Relaxed crystal structures

AuTeBr (P21/c), relaxed in r2SCAN+D4:
{"group": "P2_1/c", "cell": {"a": 6.614, "b": 7.604, "c": 7.236, "beta": 104.19}, "sites": [["Au", "4e", 0.0268, 0.1362, 0.2643], ["Te", "4e", 0.1999, 0.6309, 0.9834], ["Br", "4e", 0.3155, 0.0968, 0.0954]]}

AuBr (P42/ncm), relaxed in r2SCAN+D4:
{"group": "P4_2/ncm", "origin": 2, "cell": {"a": 4.201, "c": 12.647}, "sites": [["Au", "4d", 0, 0, 0], ["Br", "4e", 0.25, 0.25, 0.1566]]}

Hg3Te2Br2 (I213), relaxed in r2SCAN+D4:
{"group": "I2_13", "cell": {"a": 9.643}, "sites": [["Hg", "12b", 0.3082, 0, 0.25], ["Te", "8a", 0.2772, 0.2772, 0.2772], ["Br", "8a", 0.0167, 0.0167, 0.0167]]}

AuBr (I41/amd), relaxed in r2SCAN+D4:
{"group": "I4_1/amd", "origin": 2, "cell": {"a": 7.042, "c": 9.148}, "sites": [["Au", "8c", 0, 0, 0], ["Br", "8e", 0, 0.25, 0.182]]}

Au3TeI (R3m), relaxed in r2SCAN+D4:
{"group": "R3m", "cell": {"a": 7.406, "c": 10.091}, "sites": [["Au", "9b", 0.5023, 0.4977, 0], ["Te", "3a", 0, 0, 0.8084], ["I", "3a", 0, 0, 0.1871]]}

Au4TeI2 (C2/m), relaxed in r2SCAN+D4:
{"group": "C2/m", "cell": {"a": 15.733, "b": 5.72, "c": 10.355, "beta": 109.43}, "sites": [["Au", "8j", 0.0708, 0.25, 0.9303], ["Au", "8j", 0.0659, 0.2491, 0.6432], ["Te", "4i", 0.9557, 0, 0.734], ["I", "4i", 0.6933, 0, 0.1201], ["I", "4i", 0.6841, 0, 0.5669]]}

W3Te2Br2 (P-1), relaxed in r2SCAN+D4:
{"group": "P-1", "cell": {"a": 7.107, "b": 7.118, "c": 7.099, "alpha": 91.48, "beta": 94.76, "gamma": 93.51}, "sites": [["W", "2i", 0.2531, 0.4177, 0.5459], ["W", "2i", 0.5446, 0.2542, 0.4233], ["W", "2i", 0.4123, 0.553, 0.2539], ["Te", "2i", 0.3786, 0.108, 0.7425], ["Te", "2i", 0.1114, 0.7417, 0.3626], ["Br", "2i", 0.7196, 0.3862, 0.1247], ["Br", "2i", 0.2096, 0.2297, 0.2186]]}

Au3Br2 (Cmcm), relaxed in r2SCAN+D4:
{"group": "Cmcm", "cell": {"a": 6.585, "b": 26.512, "c": 6.042}, "sites": [["Au", "8g", 0.2069, 0.1099, 0.25], ["Au", "8g", 0.2378, 0.1068, 0.75], ["Au", "8f", 0, 0.1824, 0.474], ["Br", "4c", 0.5, 0.0499, 0.25], ["Br", "4c", 0, 0.0349, 0.75], ["Br", "4c", 0.5, 0.1725, 0.75], ["Br", "4c", 0, 0.253, 0.75]]}

Au3IBr (Cmcm), relaxed in r2SCAN+D4:
{"group": "Cmcm", "cell": {"a": 6.747, "b": 27.874, "c": 6.045}, "sites": [["Au", "8g", 0.2019, 0.111, 0.25], ["Au", "8g", 0.2289, 0.1077, 0.75], ["Au", "8f", 0, 0.1806, 0.4743], ["I", "4c", 0.5, 0.0502, 0.25], ["Br", "4c", 0, 0.038, 0.75], ["Br", "4c", 0.5, 0.167, 0.75], ["I", "4c", 0, 0.2537, 0.75]]}

Au6IBr3 (Cmcm), relaxed in r2SCAN:
{"group": "Cmcm", "cell": {"a": 6.761, "b": 28.253, "c": 6.04}, "sites": [["Au", "8g", 0.2029, 0.1156, 0.25], ["Au", "8g", 0.2309, 0.1124, 0.75], ["Au", "8f", 0, 0.1838, 0.4743], ["I", "4c", 0.5, 0.0552, 0.25], ["Br", "4c", 0, 0.0438, 0.75], ["Br", "4c", 0.5, 0.1716, 0.75], ["Br", "4c", 0, 0.2502, 0.75]]}

Au3IBr (Cmcm), relaxed in r2SCAN:
{"group": "Cmcm", "cell": {"a": 6.785, "b": 29.63, "c": 6.052}, "sites": [["Au", "8g", 0.2021, 0.1217, 0.25], ["Au", "8g", 0.2308, 0.1191, 0.75], ["Au", "8f", 0, 0.1866, 0.4741], ["I", "4c", 0.5, 0.0643, 0.25], ["I", "4c", 0, 0.048, 0.75], ["Br", "4c", 0.5, 0.1762, 0.75], ["Br", "4c", 0, 0.2498, 0.75]]}

Au6IBr3 (Cmcm), relaxed in r2SCAN+D4:
{"group": "Cmcm", "cell": {"a": 6.679, "b": 27.253, "c": 6.032}, "sites": [["Au", "8g", 0.2047, 0.115, 0.25], ["Au", "8g", 0.2311, 0.1111, 0.75], ["Au", "8f", 0, 0.1856, 0.474], ["I", "4c", 0.5, 0.0514, 0.25], ["Br", "4c", 0, 0.0397, 0.75], ["Br", "4c", 0.5, 0.173, 0.75], ["Br", "4c", 0, 0.2543, 0.75]]}
